Relaxed structures: Im-3m Nb(100) on R-3c Ga2O3(01-12)

5 cells of Nb(100) on 2 of Ga2O3(01-12), with [012] along [20-2-1]; the film is strained by +2.1% and −4.3% in the plane and +1.5% along its normal. The learned potential PET-MAD placed the film on the substrate, for up to three pairs of terminations. DFT then relaxed up to 6 Å on each side of the interface, with the rest of the substrate held and the rest of the film rigid, and the same atoms of each slab alone.

The interface (Ga40Nb35O60), relaxed in r2SCAN+rVV10:
135
Lattice="4.9855 5.3197 0 -4.9855 5.3197 0 0 0 43.2" pbc="T T F"
O 0.734 3.525 7.433
O -3.223 6.185 7.432
O 1.763 6.185 7.432
O 0.734 8.844 7.433
Ga 2.32 2.64 7.858
Ga -4.808 5.299 7.857
Ga 0.178 5.299 7.857
Ga 2.32 7.96 7.858
O -0.957 1.434 8.421
O -1.532 4.095 8.421
O 3.454 4.095 8.421
O -0.957 6.754 8.421
Ga -0.043 2.933 9.233
Ga -2.447 5.594 9.233
Ga 2.539 5.594 9.233
Ga -0.043 8.253 9.233
O 1.713 2.186 9.665
O -4.201 4.846 9.664
O 0.785 4.846 9.664
O 1.713 7.506 9.665
O -0.766 3.087 11.018
O -1.725 5.749 11.018
O 3.261 5.749 11.018
O -0.766 8.406 11.018
Ga 0.003 4.985 11.387
Ga -2.495 7.646 11.389
Ga 2.491 7.646 11.389
Ga 0.003 10.305 11.387
O 0.98 1.133 12.146
O -3.473 3.793 12.146
O 1.513 3.793 12.146
O 0.98 6.453 12.146
Ga 0 2.605 12.911
Ga -2.493 5.265 12.911
Ga 2.493 5.265 12.911
Ga 0 7.925 12.911
O -0.756 4.502 13.248
O -1.736 7.162 13.248
O 3.249 7.162 13.248
O -0.756 9.822 13.248
O 0.756 2.76 14.675
O -3.249 5.42 14.675
O 1.736 5.42 14.675
O 0.756 8.08 14.675
Ga 0 4.657 15.013
Ga -2.493 7.317 15.013
Ga 2.493 7.317 15.013
Ga 0 9.977 15.013
O -1.513 3.469 15.777
O -0.98 6.129 15.777
O 4.005 6.129 15.777
O -1.513 8.789 15.777
Ga 0 2.281 16.541
Ga -2.493 4.941 16.541
Ga 2.493 4.941 16.541
Ga 0 7.601 16.541
O 0.756 4.178 16.879
O -3.249 6.838 16.879
O 1.736 6.838 16.879
O 0.756 9.498 16.879
O -0.756 2.437 18.306
O -1.736 5.097 18.306
O 3.249 5.097 18.306
O -0.756 7.757 18.306
Ga 0 4.333 18.644
Ga -2.493 6.993 18.644
Ga 2.493 6.993 18.644
Ga 0 9.653 18.644
O 1.516 3.136 19.427
O -4.014 5.808 19.434
O 0.975 5.799 19.401
O 1.524 8.481 19.398
Ga -0.016 7.258 20.146
Ga -0.008 1.966 20.197
Ga -2.476 4.617 20.175
Ga 2.493 4.615 20.164
O -0.733 3.868 20.517
O -1.744 6.493 20.512
O 3.231 6.516 20.477
O -0.762 9.168 20.465
O 0.759 7.464 21.87
O 0.747 2.118 22.004
O -3.228 4.805 21.994
O 1.727 4.775 21.959
Ga 2.387 6.647 22.215
Ga 0.045 9.271 22.188
Ga 0.013 4.043 22.312
Ga -2.495 6.643 22.29
O 3.96 5.437 22.823
O -1.553 2.83 22.877
O -1.465 8.069 22.909
O -0.947 5.497 23.102
Ga -0.27 1.577 23.675
Ga 2.708 4.177 23.755
Ga -2.502 4.256 23.837
Ga -0.056 7.031 24.087
O 0.567 8.977 24.126
O 0.848 3.682 24.298
O -3.113 6.365 24.331
O 1.8 6.48 24.266
Nb 0.741 2.034 25.904
Nb 1.537 4.89 25.91
Nb -1.769 5.845 25.885
Nb 2.615 7.826 25.898
Nb -0.459 9.314 25.948
Nb 0.462 7.099 27.537
Nb 2.549 2.862 27.644
Nb 3.549 6.054 27.64
Nb -0.497 3.927 27.653
Nb -3.474 4.903 27.655
Nb 1.486 5.011 29.241
Nb -1.489 6.023 29.247
Nb -0.493 9.245 29.245
Nb 0.527 1.83 29.261
Nb -2.484 2.817 29.253
Nb 2.5 2.872 30.923
Nb -0.492 3.936 30.923
Nb -3.483 5 30.923
Nb 3.497 6.064 30.923
Nb 0.506 7.128 30.923
Nb 0.506 1.808 32.603
Nb -2.485 2.872 32.603
Nb 1.503 5 32.603
Nb -1.488 6.064 32.603
Nb -0.491 9.256 32.603
Nb 2.498 2.869 34.276
Nb -0.493 3.933 34.276
Nb -3.485 4.997 34.276
Nb 3.495 6.061 34.276
Nb 0.504 7.125 34.276
Nb 0.502 1.799 35.785
Nb -2.489 2.863 35.785
Nb 1.5 4.99 35.785
Nb -1.492 6.054 35.785
Nb -0.495 9.246 35.785

The strained slab of Im-3m Nb(100) alone (Nb35), relaxed in r2SCAN+rVV10:
35
Lattice="4.9855 5.3197 0 -4.9855 5.3197 0 0 0 23.04" pbc="T T F"
Nb 0.512 1.786 6.665
Nb -2.479 2.85 6.665
Nb 1.509 4.978 6.665
Nb -1.482 6.042 6.665
Nb -0.485 9.233 6.665
Nb 2.505 2.853 8.162
Nb -0.486 3.917 8.162
Nb -3.477 4.981 8.162
Nb 3.502 6.045 8.162
Nb 0.511 7.109 8.162
Nb 0.511 1.793 9.805
Nb -2.48 2.857 9.805
Nb 1.508 4.985 9.805
Nb -1.483 6.049 9.805
Nb -0.486 9.241 9.805
Nb 2.506 2.861 11.518
Nb -0.485 3.925 11.518
Nb -3.476 4.989 11.518
Nb 3.503 6.053 11.518
Nb 0.512 7.117 11.518
Nb 0.512 1.797 13.198
Nb -2.479 2.861 13.198
Nb 1.51 4.989 13.198
Nb -1.482 6.053 13.198
Nb -0.485 9.245 13.198
Nb 2.504 2.858 14.871
Nb -0.487 3.922 14.871
Nb -3.478 4.986 14.871
Nb 3.501 6.05 14.871
Nb 0.51 7.114 14.871
Nb 0.509 1.788 16.38
Nb -2.482 2.852 16.38
Nb 1.506 4.98 16.38
Nb -1.485 6.044 16.38
Nb -0.488 9.236 16.38
